Relaxed surfaces of YVO4 (I41/amd)

Miller indices refer to the conventional cell with roughly a = 7.1 Å, c = 6.3 Å. A slab's termination, or an adsorbate's site, needn't be the most stable one. Unless it was free, the lattice is the bulk crystal's, which may come from another functional.

A (110) slab (16 O, 4 V and 4 Y atoms), relaxed in r2SCAN:
24
Lattice="5.9398 0 0 -2.615 5.3332 0 0 0 24.7164" pbc="T T F"
O 0.681 0.116 7.609
O 3.951 2.55 7.609
V -1.961 4 8.481
Y 2.316 1.333 8.697
O 2.552 3.642 9.437
O -0.535 4.358 9.437
O 3.902 0.912 10.2
O 0.731 1.755 10.2
V -0.654 1.333 11.119
Y 1.009 4 11.059
O -0.855 2.74 12.047
O 2.872 5.26 12.047
O 2.115 2.74 12.669
O -0.098 5.26 12.669
V 2.316 1.333 13.597
Y -1.961 4 13.657
O 0.932 0.912 14.516
O 3.701 1.755 14.516
O -0.418 3.642 15.28
O 2.435 4.358 15.28
Y -0.654 1.333 16.02
V 1.009 4 16.236
O 3.651 0.116 17.107
O 0.981 2.55 17.107

A (110) slab with OH added as an adsorbate (1 H, 17 O, 4 V and 4 Y atoms, net moment 1 μB), relaxed in r2SCAN with the first 16 atoms held:
26
Lattice="5.9398 0 0 -2.615 5.3332 0 0 0 24.7164" pbc="T T F"
O 0.681 0.116 6.359
O 3.951 2.55 6.359
V -1.961 4 7.231
Y 2.316 1.333 7.447
O 2.552 3.642 8.187
O -0.535 4.358 8.187
O 3.902 0.912 8.95
O 0.731 1.755 8.95
Y 1.009 4 9.809
V -0.654 1.333 9.869
O -0.855 2.74 10.797
O 2.872 5.26 10.797
O 2.115 2.74 11.419
O -0.098 5.26 11.419
V 2.316 1.333 12.347
Y -1.961 4 12.407
O 0.939 0.896 13.277
O 3.691 1.758 13.272
O -0.417 3.628 14.043
O 2.37 4.383 13.975
Y -0.613 1.332 14.806
V 0.994 4.02 14.965
O 3.489 0.204 15.824
O 1.061 2.61 15.852
O 2.889 5.299 16.628
H 5.114 0.146 17.492

A (110) slab with OH added as an adsorbate (1 H, 17 O, 4 V and 4 Y atoms, net moment 1 μB), relaxed in r2SCAN with the first 16 atoms held:
26
Lattice="5.9398 0 0 -2.615 5.3332 0 0 0 24.7164" pbc="T T F"
O 0.681 0.116 6.359
O 3.951 2.55 6.359
V -1.961 4 7.231
Y 2.316 1.333 7.447
O 2.552 3.642 8.187
O -0.535 4.358 8.187
O 3.902 0.912 8.95
O 0.731 1.755 8.95
Y 1.009 4 9.809
V -0.654 1.333 9.869
O -0.855 2.74 10.797
O 2.872 5.26 10.797
O 2.115 2.74 11.419
O -0.098 5.26 11.419
V 2.316 1.333 12.347
Y -1.961 4 12.407
O 0.939 0.914 13.266
O 3.698 1.761 13.274
O -0.412 3.627 14.05
O 2.415 4.404 14.014
Y 5.253 1.348 14.816
V 1.023 3.977 14.965
O 1.135 2.497 15.793
O 3.615 0.027 15.929
H 2.814 2.247 16.25
O 3.795 2.228 16.411

A (110) slab (16 O, 4 V and 4 Y atoms), relaxed in HSE06+D4 with the first 16 atoms held:
24
Lattice="5.9398 0 0 -2.615 5.3332 0 0 0 24.7164" pbc="T T F"
O 0.681 0.116 6.359
O 3.951 2.55 6.359
V -1.961 4 7.231
Y 2.316 1.333 7.447
O 2.552 3.642 8.187
O -0.535 4.358 8.187
O 3.902 0.912 8.95
O 0.731 1.755 8.95
Y 1.009 4 9.809
V -0.654 1.333 9.869
O -0.855 2.74 10.797
O 2.872 5.26 10.797
O 2.115 2.74 11.419
O -0.098 5.26 11.419
V 2.316 1.333 12.347
Y -1.961 4 12.407
O 0.944 0.913 13.257
O 3.688 1.754 13.257
O -0.413 3.635 14.003
O 2.43 4.364 14.003
Y -0.654 1.333 14.73
V 1.009 4 14.946
O 3.648 0.103 15.809
O 0.984 2.563 15.809

A (110) slab with OH added as an adsorbate (1 H, 17 O, 4 V and 4 Y atoms, net moment 1 μB), relaxed in HSE06+D4 with the first 16 atoms held:
26
Lattice="5.9398 0 0 -2.615 5.3332 0 0 0 24.7164" pbc="T T F"
O 0.681 0.116 6.359
O 3.951 2.55 6.359
V -1.961 4 7.231
Y 2.316 1.333 7.447
O 2.552 3.642 8.187
O -0.535 4.358 8.187
O 3.902 0.912 8.95
O 0.731 1.755 8.95
Y 1.009 4 9.809
V -0.654 1.333 9.869
O -0.855 2.74 10.797
O 2.872 5.26 10.797
O 2.115 2.74 11.419
O -0.098 5.26 11.419
V 2.316 1.333 12.347
Y -1.961 4 12.407
O 0.953 0.916 13.26
O 3.686 1.761 13.263
O -0.408 3.617 14.023
O 2.412 4.414 13.982
Y 5.252 1.35 14.774
V 1.025 3.979 14.92
O 1.145 2.515 15.749
O 3.608 0.014 15.866
H 2.8 2.265 16.21
O 3.781 2.248 16.386
